Relaxed structures: Fm-3m NaF(100) on Pnnm CaBr2(110)

4 cells of NaF(100) on 1 of CaBr2(110), with [001] along [001]; the film is strained by +5.0% and −4.7% in the plane and +0.4% along its normal. The learned potential PET-MAD placed the film on the substrate, for up to three pairs of terminations. DFT then relaxed up to 6 Å on each side of the interface, with the rest of the substrate held and the rest of the film rigid, and the same atoms of each slab alone.

The interface (16 Br, 8 Ca, 32 F and 32 Na atoms), relaxed in r2SCAN+rVV10:
88
Lattice="4.3331 0 0 0 9.5426 0 0 0 50.4" pbc="T T F"
Br 4.332 9.337 6.937
Br 2.167 5.943 8.168
Ca 2.165 8.947 8.679
Ca 0.002 4.182 8.909
Br 2.17 2.339 9.233
Br 4.332 8.627 10.67
Br 4.333 4.705 11.666
Br 2.167 1.468 13.283
Ca 2.167 4.346 13.528
Ca 0 9.117 13.528
Br 2.167 7.224 13.772
Br 0 4.186 15.43
Br 0 9.49 16.392
Br 2.167 6.452 18.05
Ca 0 4.559 18.294
Ca 2.167 9.33 18.294
Br 2.167 2.665 18.539
Br 0.001 9.042 20.201
Br 0.004 5.083 21.092
Br 2.177 1.705 22.763
Ca 2.171 4.68 23.026
Ca 0.009 9.389 23.033
Br 2.167 7.609 23.716
Br 0.005 4.308 24.731
F 1.256 0.8 27.286
F 3.465 8.008 27.341
Na 1.251 3.23 27.43
Na 3.469 5.581 27.43
Na 1.297 7.95 27.4
Na 3.423 0.843 27.458
F 3.411 3.158 27.524
F 1.308 5.618 27.471
Na 1.269 0.819 29.69
F 3.436 0.802 29.71
F 1.266 3.191 29.729
Na 1.288 5.585 29.73
F 3.454 5.606 29.723
F 1.285 7.996 29.688
Na 3.452 7.97 29.69
Na 3.433 3.208 29.754
F 1.274 0.819 31.998
Na 3.44 0.815 32.007
Na 1.273 3.201 32.018
F 3.439 3.206 32.019
F 1.28 5.594 32.009
Na 3.446 5.6 32.015
Na 1.28 7.983 31.998
F 3.446 7.977 31.997
Na 1.277 0.821 34.301
F 3.444 0.821 34.301
F 1.277 3.207 34.301
Na 3.444 3.207 34.301
Na 1.277 5.592 34.301
F 3.444 5.592 34.301
F 1.277 7.978 34.301
Na 3.444 7.978 34.301
F 1.277 0.821 36.582
Na 3.444 0.821 36.582
Na 1.277 3.207 36.582
F 3.444 3.207 36.582
F 1.277 5.592 36.582
Na 3.444 5.592 36.582
Na 1.277 7.978 36.582
F 3.444 7.978 36.582
Na 1.277 0.821 38.863
F 3.444 0.821 38.863
F 1.277 3.207 38.863
Na 3.444 3.207 38.863
Na 1.277 5.592 38.863
F 3.444 5.592 38.863
F 1.277 7.978 38.863
Na 3.444 7.978 38.863
F 1.284 0.819 41.151
Na 3.453 0.829 41.157
Na 1.286 3.214 41.157
F 3.451 3.205 41.151
F 1.284 5.591 41.151
Na 3.453 5.6 41.157
Na 1.286 7.986 41.157
F 3.451 7.976 41.151
Na 1.278 0.821 43.428
Na 3.444 3.206 43.428
Na 1.278 5.592 43.428
Na 3.444 7.978 43.428
F 3.445 0.818 43.467
F 1.278 3.204 43.467
F 3.445 5.59 43.467
F 1.278 7.975 43.467

The slab of Pnnm CaBr2(110) alone (16 Br and 8 Ca atoms), relaxed in r2SCAN+rVV10:
24
Lattice="4.3331 0 0 0 9.5426 0 0 0 32" pbc="T T F"
Br 4.332 9.337 7.021
Br 2.167 5.943 8.252
Ca 2.165 8.947 8.762
Ca 0.002 4.182 8.992
Br 2.17 2.339 9.316
Br 4.332 8.627 10.753
Br 4.333 4.705 11.749
Br 2.167 1.468 13.367
Ca 2.167 4.346 13.611
Ca 0 9.117 13.611
Br 2.167 7.224 13.855
Br 0 4.186 15.513
Br 0 9.49 16.475
Br 2.167 6.452 18.133
Ca 0 4.559 18.378
Ca 2.167 9.33 18.378
Br 2.167 2.665 18.622
Br 0 8.985 20.241
Br 0.006 5.043 21.235
Br 2.174 1.803 22.709
Ca 0.007 9.499 23
Ca 2.174 4.736 23.233
Br 2.177 7.736 23.724
Br 0.007 4.38 24.98

The strained slab of Fm-3m NaF(100) alone (32 F and 32 Na atoms), relaxed in r2SCAN+rVV10:
64
Lattice="4.3331 0 0 0 9.5426 0 0 0 30.24" pbc="T T F"
F 1.275 0.82 7.087
Na 3.441 0.825 7.123
Na 1.277 3.211 7.121
F 3.443 3.209 7.086
F 1.277 5.593 7.085
Na 3.443 5.592 7.119
Na 1.277 7.979 7.118
F 3.443 7.978 7.086
Na 1.274 0.812 9.403
F 3.442 0.824 9.408
F 1.278 3.211 9.407
Na 3.444 3.208 9.402
Na 1.276 5.588 9.4
F 3.443 5.593 9.406
F 1.276 7.977 9.405
Na 3.44 7.975 9.4
F 1.276 0.822 11.695
Na 3.442 0.821 11.7
Na 1.278 3.207 11.7
F 3.445 3.206 11.7
F 1.278 5.592 11.698
Na 3.444 5.59 11.698
Na 1.277 7.975 11.697
F 3.444 7.978 11.697
Na 1.28 0.821 13.989
F 3.446 0.821 13.989
F 1.28 3.207 13.989
Na 3.446 3.207 13.989
Na 1.28 5.593 13.989
F 3.446 5.593 13.989
F 1.28 7.978 13.989
Na 3.446 7.978 13.989
F 1.28 0.821 16.27
Na 3.446 0.821 16.27
Na 1.28 3.207 16.27
F 3.446 3.207 16.27
F 1.28 5.593 16.27
Na 3.446 5.593 16.27
Na 1.28 7.978 16.27
F 3.446 7.978 16.27
Na 1.28 0.821 18.552
F 3.446 0.821 18.552
F 1.28 3.207 18.552
Na 3.446 3.207 18.552
Na 1.28 5.593 18.552
F 3.446 5.593 18.552
F 1.28 7.978 18.552
Na 3.446 7.978 18.552
F 1.286 0.82 20.839
Na 3.455 0.829 20.846
Na 1.288 3.215 20.846
F 3.453 3.205 20.839
F 1.286 5.591 20.839
Na 3.455 5.601 20.846
Na 1.288 7.986 20.846
F 3.453 7.977 20.839
Na 1.28 0.821 23.116
Na 3.447 3.207 23.116
Na 1.28 5.592 23.116
Na 3.447 7.978 23.116
F 3.447 0.819 23.155
F 1.28 3.204 23.155
F 3.447 5.59 23.155
F 1.28 7.976 23.155
